Relaxed crystal structures

Tl2(OH)Cl (P21/m), relaxed in r2SCAN+rVV10:
{"group": "P2_1/m", "cell": {"a": 6.538, "b": 3.98, "c": 8.477, "beta": 110.4}, "sites": [["Tl", "2e", 0.2125, 0.25, 0.3603], ["Tl", "2e", 0.7155, 0.25, 0.9659], ["O", "2e", 0.0612, 0.25, 0.872], ["H", "2e", 0.1255, 0.25, 0.7846], ["Cl", "2e", 0.7453, 0.25, 0.3584]]}

Si2O3ClF (P3), relaxed in r2SCAN+rVV10:
{"group": "P3", "cell": {"a": 5.045, "c": 5.874}, "sites": [["Si", "1b", "1/3", "2/3", 0.086], ["Cl", "1b", "1/3", "2/3", 0.4293], ["Si", "1c", "2/3", "1/3", 0.9088], ["F", "1c", "2/3", "1/3", 0.6415], ["O", "3d", 0.5869, -0.001, -0.0054]]}

Si(BO3)Cl (P-3), relaxed in r2SCAN+rVV10:
{"group": "P-3", "cell": {"a": 4.691, "c": 10.722}, "sites": [["B", "2c", 0, 0, 0.1444], ["Si", "2d", "1/3", "2/3", 0.191], ["Cl", "2d", "1/3", "2/3", 0.3804], ["O", "6g", 0.2638, 0.3114, 0.1429]]}

Si2O3ClF (R3m), relaxed in r2SCAN+rVV10:
{"group": "R3m", "cell": {"a": 5.287, "c": 14.362}, "sites": [["Si", "3a", 0, 0, 0], ["Si", "3a", 0, 0, 0.3342], ["O", "9b", 0.1666, 0.8334, 0.0362], ["Cl", "3a", 0, 0, 0.8586], ["F", "3a", 0, 0, 0.2244]]}

Al2O2ClF (P21/m), relaxed in r2SCAN+rVV10:
{"group": "P2_1/m", "cell": {"a": 7.226, "b": 2.992, "c": 7.306, "beta": 82.31}, "sites": [["Al", "2e", 0.3584, 0.25, 0.1163], ["Al", "2e", 0.8599, 0.25, 0.1145], ["O", "2e", 0.1138, 0.25, 0.0699], ["O", "2e", 0.6191, 0.25, 0.055], ["Cl", "2e", 0.3362, 0.75, 0.3515], ["F", "2e", 0.8326, 0.75, 0.2673]]}

Si2O3ClF (P1), relaxed in r2SCAN+rVV10:
{"group": "P1", "cell": {"a": 5.047, "b": 4.925, "c": 6.006, "alpha": 91.55, "beta": 90.65, "gamma": 119.46}, "sites": [["Si", "1a", 0.305, 0.628, 0.089], ["Cl", "1a", 0.287, 0.5118, 0.4099], ["Si", "1a", 0.6432, 0.2929, 0.9204], ["F", "1a", 0.647, 0.1986, 0.6689], ["O", "1a", 0.5479, -0.0077, 0.0679], ["O", "1a", -0.023, 0.5665, 0.9989], ["O", "1a", 0.4029, 0.4167, 0.939]]}

Si2O3ClF (Pc), relaxed in r2SCAN+rVV10:
{"group": "Pc", "cell": {"a": 8.159, "b": 6.148, "c": 5.074, "beta": 107.99}, "sites": [["Si", "2a", 0.175, 0.1414, 0.087], ["Cl", "2a", 0.4107, 0.2708, 0.2568], ["O", "2a", 0.1494, 0.0619, 0.7733], ["O", "2a", 0.0307, 0.3228, 0.0782], ["Si", "2a", 0.8265, 0.3669, 0.9555], ["F", "2a", 0.7273, 0.1487, 0.9611], ["O", "2a", 0.7735, 0.4512, 0.6412]]}

Si2O3ClF (Pmn21), relaxed in r2SCAN+rVV10:
{"group": "Pmn2_1", "cell": {"a": 5.267, "b": 8.293, "c": 4.847}, "sites": [["Si", "2a", 0, 0.1391, 0], ["Si", "2a", 0, 0.7869, 0.1734], ["O", "2a", 0, 0.9448, 0.9758], ["O", "4b", 0.248, 0.7876, 0.3667], ["Cl", "2a", 0, 0.5862, 0.9398], ["F", "2a", 0, 0.1843, 0.3174]]}
